Relaxed structures: ZrN on InGaAs2(001)

The contact is strained to fit the semiconductor's face, in one or more orientations, and the learned potential PET-MAD chose the terminations. DFT then relaxed each cell, with the semiconductor's middle held.

A periodic cell with two interfaces (As40Ga21In18N45Zr48), relaxed in r2SCAN:
172
Lattice="4.1541 8.3083 0 -8.3083 4.1541 0 3.3644 -3.4431 37.4604" pbc="T T T"
As -6.231 4.154 0
As -2.077 4.154 0
As 2.077 4.154 0
As -2.077 8.308 0
As 2.077 8.308 0
In -2.077 2.077 1.597
In -6.231 6.231 1.597
In -2.077 6.231 1.597
In 2.077 6.231 1.597
In -2.077 10.385 1.597
As -4.154 2.077 3.195
As 0 2.077 3.195
As -4.154 6.231 3.195
As 0 6.231 3.195
As -4.154 10.385 3.195
Ga 0 0 4.557
Ga -4.154 4.154 4.557
Ga 0 4.154 4.557
Ga -4.154 8.308 4.557
Ga 0 8.308 4.557
As 2.074 4.132 5.931
As -6.224 4.234 5.888
As -2.055 4.197 5.921
As -2.082 8.255 5.942
As 2.07 8.313 5.915
In -2.108 10.432 7.388
In -1.913 2.105 7.484
In 1.891 6.224 7.501
In -6.104 6.241 7.602
In -2.086 6.202 7.642
As -4.109 2.184 8.858
As 4.066 6.274 8.889
As 0.126 2.106 9.182
As -4.104 6.174 9.345
As -0.048 6.188 9.309
Ga 0.017 8.508 10.263
Ga -0.043 -0.074 10.373
Ga -4.13 8.482 10.382
Ga -4.109 3.926 10.639
Ga 0.148 4.062 10.822
As -2.037 9.082 11.577
As -6.317 3.26 11.702
As 2.026 8.783 11.671
Ga -2.017 3.052 11.948
As 2.315 4.425 11.918
As -3.045 6.116 13.361
Zr -4.212 3.893 14.226
Zr 2.219 6.148 14.231
Zr -2.962 0.83 14.313
N -2.005 2.943 14.277
Zr 3.031 3.08 14.266
Zr -1.945 8.336 14.279
Zr 1.079 -1.129 14.361
N -0.891 -0.148 14.435
N 2.086 0.972 14.413
N -5.058 1.922 14.428
Zr 0.073 1.91 14.417
Zr -0.809 5.044 14.354
N 4.272 5.145 14.437
N 0.141 7.136 14.373
N 1.035 3.995 14.475
N 0.076 1.954 16.544
N 3.198 3.016 16.527
N -4.077 4.038 16.458
N -0.946 5.069 16.522
N 2.176 6.109 16.513
N -1.986 8.201 16.544
N 1.144 -1.154 16.579
N -3.012 0.926 16.557
Zr 2.249 0.948 16.633
Zr -5.066 1.957 16.643
Zr -2.057 3.058 16.593
Zr 4.242 5.034 16.632
Zr -3.057 6.117 16.583
Zr 0.071 7.132 16.628
Zr -0.968 -0.158 16.677
Zr 1.161 4.07 16.654
Zr 3.182 3.021 18.849
Zr -4.067 4.006 18.847
Zr -0.915 5.074 18.82
Zr 1.086 -1.122 18.879
N -0.928 -0.117 18.944
Zr -2.962 0.882 18.858
N 2.167 0.919 18.906
Zr 0.066 1.918 18.891
N -5.111 1.959 18.922
N -1.972 2.999 18.88
N 1.126 4.041 18.934
N 4.265 5.083 18.917
N -3.002 6.128 18.892
Zr 2.202 6.162 18.897
N 0.084 7.151 18.919
Zr -1.968 8.236 18.882
N 1.146 -1.145 21.095
N -3.029 0.918 21.143
N 0.109 1.969 21.122
N 3.206 3.003 21.149
N -4.054 4.055 21.136
N -0.937 5.091 21.092
N -1.967 8.181 21.144
Zr -0.958 -0.077 21.179
Zr 2.243 0.968 21.166
Zr -5.064 1.96 21.186
Zr -1.99 3.048 21.172
Zr 1.14 4.013 21.19
Zr 4.27 4.999 21.179
Zr -3.035 6.128 21.169
N 2.152 6.123 21.154
Zr 0.03 7.15 21.162
Zr 1.121 -1.175 23.377
Zr -3.002 0.923 23.444
Zr 0.054 1.946 23.397
Zr 3.227 3.046 23.424
Zr -4.019 3.969 23.412
Zr -0.932 5.065 23.387
Zr -1.965 8.273 23.421
N -0.933 -0.135 23.497
N 2.203 0.917 23.466
N -5.088 1.989 23.479
N -1.973 3.002 23.499
N 1.139 4.044 23.488
N 4.242 5.103 23.518
N -3.012 6.111 23.477
Zr 2.19 6.141 23.45
N 0.086 7.157 23.496
N 1.208 -1.102 25.585
Zr 2.17 0.85 25.612
N 0.145 1.896 25.596
N 2.049 6.077 25.605
N -2.001 8.241 25.622
Zr -0.796 -0.153 25.709
N -4.003 4.067 25.654
Zr 1.02 4.078 25.654
N -0.943 5.065 25.659
Zr 4.343 5.213 25.731
Zr -2.928 6.07 25.673
Zr -5.147 2.045 25.754
Zr -1.905 3.087 25.765
Zr -0.016 7.05 25.756
As -2.987 0.873 26.677
As 3.193 3.04 26.726
As 2.545 -1.732 28.53
In 3.762 6.827 28.479
As -0.847 2.977 28.606
As -1.2 6.777 28.596
In 4.376 2.567 29.237
In -3.313 3.106 29.4
Ga 2.633 0.578 29.657
Ga -0.897 0.737 29.903
Ga -1.042 8.779 30.044
Ga -0.647 4.925 30.128
Ga 3.453 4.871 30.189
As -2.998 0.727 31.351
As 1.05 0.722 31.52
As -2.736 4.848 31.519
As 1.375 4.872 31.52
As 5.439 4.864 31.643
In 1.287 -1.366 33.138
In -2.867 2.788 33.138
In 1.287 2.788 33.138
In 5.441 2.788 33.138
In 1.287 6.942 33.138
As 3.364 -1.366 34.735
As -0.79 2.788 34.735
As 3.364 2.788 34.735
As -0.79 6.942 34.735
As 3.364 6.942 34.735
Ga -0.79 0.711 36.098
Ga 3.364 0.711 36.098
Ga -0.79 4.865 36.098
Ga 3.364 4.865 36.098
Ga -0.79 9.019 36.098

A periodic cell with two interfaces (As45Ga21In20N45Zr53), relaxed in r2SCAN:
184
Lattice="4.1541 4.1541 0 -12.4624 8.3083 0 -5.49 2.3655 40.5258" pbc="T T T"
As -6.231 4.154 0
As -2.077 4.154 0
As 2.077 4.154 0
As -10.385 8.308 0
As -6.231 8.308 0
In -2.077 2.077 1.597
In -6.231 6.231 1.597
In -2.077 6.231 1.597
In -10.385 10.385 1.597
In -6.231 10.385 1.597
As 0 2.077 3.195
As -8.308 6.231 3.195
As -4.154 6.231 3.195
As 0 6.231 3.195
As -8.308 10.385 3.195
Ga -4.154 4.154 4.557
Ga 0 4.154 4.557
Ga -12.462 8.308 4.557
Ga -8.308 8.308 4.557
Ga -4.154 8.308 4.557
As -6.237 4.12 5.845
As -2.07 4.089 5.932
As -6.249 8.368 5.917
As 2.092 4.131 5.956
As -10.393 8.341 5.957
In -6.215 6.21 7.365
In -2.161 6.217 7.44
In -2.046 2.024 7.607
In -10.382 10.395 7.633
In -6.295 10.435 7.582
As -8.246 6.04 8.958
As -4.235 6.186 9.046
As -0.102 6.32 8.995
As 0.039 2.16 9.276
As -8.324 10.301 9.287
Ga -8.09 8.06 10.254
Ga -4.279 4.141 10.428
Ga -0.223 4.32 10.381
Ga -4.156 8.218 10.397
Ga -11.951 9.688 11.598
Ga -8.475 11.225 11.609
As -6.35 3.89 11.811
As -2.256 4.385 11.815
As -9.922 7.913 11.807
As -6.18 8.357 11.814
As 1.537 5.082 11.861
Zr 0.155 3.721 13.757
Zr -5.306 5.233 13.825
Zr -2.137 6.092 13.849
Zr -7.728 7.424 13.824
Zr -4.336 8.369 13.8
Zr -13.292 8.732 13.829
Zr -6.727 10.58 13.827
Zr -3.046 2.749 13.855
Zr -10.005 9.691 13.853
N -1.25 2.314 15.062
N -3.513 4.677 15.09
N -0.329 5.533 15.067
N -9.068 5.994 15.087
N -5.827 6.992 15.098
N -2.555 7.943 15.121
N -11.401 8.314 15.078
N -8.16 9.218 15.068
N -10.506 11.53 15.075
Zr -4.889 3.28 16.323
Zr -1.684 4.197 16.326
Zr 1.514 5.076 16.322
Zr -9.552 7.855 16.334
Zr -6.301 8.796 16.323
Zr -11.871 10.176 16.315
Zr -8.618 11.086 16.323
Zr -7.227 5.59 16.35
Zr -3.972 6.501 16.36
N -3.063 2.792 17.659
N 0.152 3.702 17.665
N -5.372 5.123 17.667
N -2.149 6.03 17.669
N -7.689 7.415 17.674
N -4.456 8.349 17.672
N -13.239 8.772 17.663
N -10.017 9.702 17.661
N -6.774 10.636 17.669
Zr -3.532 4.634 19.008
Zr -0.305 5.564 19.003
Zr -9.083 6.015 19.018
Zr -5.844 6.96 19.012
Zr -2.59 7.868 18.996
Zr -11.393 8.318 19.009
Zr -8.163 9.238 19.006
Zr -13.704 10.634 18.997
Zr -10.481 11.54 19.005
N -4.907 3.269 20.281
N -1.684 4.175 20.278
N -7.22 5.56 20.271
N -3.986 6.497 20.271
N -9.549 7.86 20.278
N -6.307 8.797 20.287
N -11.849 10.177 20.267
N -8.619 11.107 20.268
N -10.912 13.415 20.273
Zr -2.139 6.049 21.538
Zr -13.224 8.812 21.543
Zr -9.984 9.721 21.542
Zr -12.286 12.029 21.54
Zr -3.064 2.809 21.551
Zr -5.37 5.107 21.553
Zr -7.687 7.41 21.55
Zr -4.45 8.347 21.552
Zr -6.778 10.633 21.556
N -3.512 4.662 22.868
N -0.278 5.588 22.861
N -9.072 6.015 22.901
N -5.87 6.941 22.86
N -2.608 7.871 22.885
N -11.395 8.302 22.853
N -8.154 9.252 22.905
N -13.674 10.656 22.868
N -10.464 11.565 22.875
Zr -1.614 4.245 24.21
Zr -4.025 6.493 24.185
Zr -9.557 7.869 24.201
Zr -6.313 8.761 24.217
Zr -11.838 10.134 24.187
Zr -8.652 11.123 24.245
Zr -4.898 3.221 24.254
Zr -7.207 5.526 24.257
Zr -10.959 13.435 24.251
N -2.988 2.901 25.32
N -2.171 6.037 25.425
N -6.848 10.628 25.449
N -12.299 11.99 25.439
N -5.338 5.066 25.511
N -7.721 7.337 25.462
N -4.424 8.337 25.5
N -13.247 8.821 25.486
N -9.988 9.742 25.499
Zr -13.691 10.66 26.623
Zr -3.495 4.656 26.652
Zr -9.212 5.995 26.72
Zr -5.79 6.901 26.71
Zr -2.576 7.747 26.705
Zr -11.407 8.362 26.722
Zr -8.199 9.124 26.73
Zr -10.547 11.575 26.659
As -3.611 2.398 28.332
As -7.561 6.504 28.729
As -3.871 6.509 28.705
As -11.943 10.51 28.693
As -7.26 10.659 28.72
In -11.695 12.829 30.086
In -3.405 4.293 30.177
In -7.521 4.4 30.325
In -7.52 8.57 30.341
In -11.67 8.542 30.389
As -13.843 8.589 31.829
As -13.763 12.76 31.762
As -5.422 4.404 31.88
As -9.597 8.613 31.94
As -5.447 8.594 31.924
Ga -5.46 6.491 33.242
Ga -1.32 6.488 33.219
Ga -13.798 10.693 33.174
Ga -9.628 6.517 33.277
Ga -9.671 10.703 33.26
As -7.542 6.514 34.61
As -3.388 6.51 34.602
As -15.859 10.669 34.583
As -11.749 10.676 34.596
As -7.574 10.683 34.603
In -7.567 4.443 36.203
In -3.413 4.443 36.203
In -11.721 8.597 36.203
In -7.567 8.597 36.203
In -11.721 12.751 36.203
As -5.49 4.443 37.8
As -13.798 8.597 37.8
As -9.644 8.597 37.8
As -5.49 8.597 37.8
As -13.798 12.751 37.8
Ga -9.644 6.52 39.163
Ga -5.49 6.52 39.163
Ga -1.336 6.52 39.163
Ga -13.798 10.674 39.163
Ga -9.644 10.674 39.163

A periodic cell with two interfaces (As29Ga12In12N24Zr27), relaxed in r2SCAN:
104
Lattice="4.1541 4.1541 0 -8.3083 4.1541 0 0.6084 -1.4686 38.7659" pbc="T T T"
As -6.231 4.154 0
As -2.077 4.154 0
As 2.077 4.154 0
In -2.077 2.077 1.597
In 2.077 2.077 1.597
In -2.077 6.231 1.597
As -4.154 2.077 3.195
As 0 2.077 3.195
As -4.154 6.231 3.195
Ga 0 0 4.557
Ga -4.154 4.154 4.557
Ga 0 4.154 4.557
As -2.077 4.121 5.919
As 2.078 4.145 5.933
As -6.238 4.185 5.936
In -1.991 2.058 7.534
In -2.131 6.22 7.457
In 2.023 2.096 7.565
As -4.16 2.004 8.979
As -4.178 6.285 9.114
As 0.001 2.058 9.302
Ga -4.261 4.088 10.219
Ga -0.144 4.24 10.521
Ga 0.12 -0.055 10.676
As -2.299 4.047 11.605
As -6.026 4.184 11.875
As 0.826 4.674 12.8
As -2.379 6.155 12.833
As 3.087 3.523 12.867
Zr -4.596 5.269 14.241
Zr -1.749 3.856 14.3
Zr 0.997 2.459 14.375
N -1.051 1.958 15.011
N -3.83 3.35 14.964
N -6.611 4.693 15.025
Zr -0.384 -0.042 15.608
Zr -3.133 1.382 15.591
Zr -5.901 2.733 15.61
N -1.181 4.82 16.241
N -3.951 6.196 16.226
N 1.566 3.432 16.262
Zr 2.234 1.422 17.038
Zr -3.313 4.199 17.019
Zr -0.543 2.809 17.061
N 0.095 0.778 17.716
N -2.688 2.163 17.702
N -5.445 3.548 17.7
Zr 2.1 4.269 18.335
Zr -0.664 5.656 18.343
Zr -3.442 7.039 18.344
N 2.743 2.26 19.129
N -0.018 3.655 19.146
N -2.796 5.028 19.123
Zr 0.606 1.613 19.8
Zr -2.167 2.995 19.797
Zr -4.934 4.375 19.788
N -1.542 0.951 20.425
N -4.312 2.334 20.43
N -7.072 3.72 20.415
Zr 3.267 3.11 21.209
Zr 0.486 4.496 21.221
Zr -2.287 5.867 21.209
N 1.111 2.445 21.867
N -1.657 3.829 21.867
N -4.422 5.201 21.852
Zr -1.017 1.809 22.516
Zr -3.783 3.183 22.525
Zr -6.54 4.563 22.5
N -0.349 -0.183 23.335
N -3.129 1.201 23.373
N -5.897 2.581 23.35
Zr 1.581 3.252 23.954
Zr -1.19 4.648 23.99
Zr -3.925 6.026 23.972
N 2.255 1.276 24.518
N -0.497 2.66 24.585
N -3.269 4.025 24.591
Zr 0.236 0.752 25.226
Zr -2.547 2.116 25.304
Zr -5.313 3.584 25.336
As -0.614 5.498 26.638
As -3.6 6.736 26.637
As 2.289 3.778 26.654
In -5.595 4.698 28.182
In -1.509 1.267 28.727
In -1.444 4.1 28.716
As 0.703 0.651 30.039
As -3.618 4.751 30.061
As 0.6 4.763 30.244
Ga -3.535 6.855 31.39
Ga -3.606 2.729 31.525
Ga 0.694 2.652 31.522
As -1.457 2.685 32.841
As -5.67 2.693 32.862
As 2.752 2.683 32.863
In -1.469 0.608 34.443
In -5.623 4.763 34.443
In -1.469 4.763 34.443
As 0.608 0.608 36.04
As -3.546 4.763 36.04
As 0.608 4.763 36.04
Ga -3.546 2.685 37.403
Ga 0.608 2.685 37.403
Ga -3.546 6.84 37.403
